V4SiTe8 (F-43m)

This crystal was derived from V4SiSe8 (F-43m; itself a constructed crystal) by replacing Se by Te.

Method
The geometry is from PBEsol (our DFT code, 420 eV cutoff) under symmetry constraints. Single-point runs followed with the hybrid HSE06 (VASP). Values from the machine-learned potential PET-OMat-S follow a separate relaxation.

Computing times, on virtual CPUs of a shared AMD EPYC server
Method | k-points | One run
PBEsol (our DFT code) | 6×6×6 | 92 s on 1 CPU
rMS-RPBEl (VASP) | 6×6×6 | not given
r2SCAN (our DFT code) | 6×6×6 | 65 s on 2 CPUs
HSE06 (VASP) | 3×3×3 | not given
PET-OMat-S | n/a | under 1 s on 1 CPU
PBEsol+DMFT (w2dynamics) | 6×6×6 | not given
One run is the wall time to compute the 13-atom cell from scratch, at fixed geometry with those k-points, plus any analysis of its bands, orbitals and charges, which differs between methods. DMFT's k-points and times are for primitive cells, which can have fewer atoms, and one run covers its bands and all the iterations of its loop.

Bulk V4SiTe8 was computed with parallel spins. At its relaxed geometry under PBEsol, the lower of two antiparallel starts ends within 15 meV per magnetic atom, so the true order is left open.

Structure
The crystal is cubic, F-43m (No. 216), with a = 10.740 Å. Its sites are Si 4a (0, 0, 0); V 16e (0.1008, 0.1008, 0.3992); Te 16e (0.1383, 0.1383, 0.1383), 16e (0.1354, 0.1354, 0.6354).

Stability
At 0 K, PBEsol finds no imaginary vibration at the zone centre, though r2SCAN in our DFT code finds it unstable, with imaginary vibration at the zone centre (down to 404i cm⁻¹).

Properties
Property | Method and value
Formation energy (eV/atom) | PBEsol gives −0.286, PET-OMat-S gives −0.294
Spin moment per atom (μB) | PBEsol gives 0.31, HSE06 gives 0.61
Volume per atom (Å³) | PBEsol gives 23.82, PET-OMat-S gives 25.54
Bulk modulus (GPa) | PBEsol gives 62, PET-OMat-S gives 37

It has no band gap in PBEsol, and the states at the Fermi level are mainly V d. The hybrid HSE06 in our DFT code has no result, as its electronic state failed the program's own checks. The hybrid HISS in our DFT code has no result, as its electronic state failed the program's own checks. Dynamical mean-field theory (PBEsol+DMFT in w2dynamics; U = 4.9 eV and J = 0.64 eV on V d; a static U of 2 eV on Te p) describes the paramagnet at 600 K. Such results depend on U and J, and some true Mott insulators stay metals. The paramagnet is a metal whose quasiparticles are damped, so its mass enhancement is rough. It has a mass enhancement of 2.6 and unscreened d moments of up to 1.2 μB.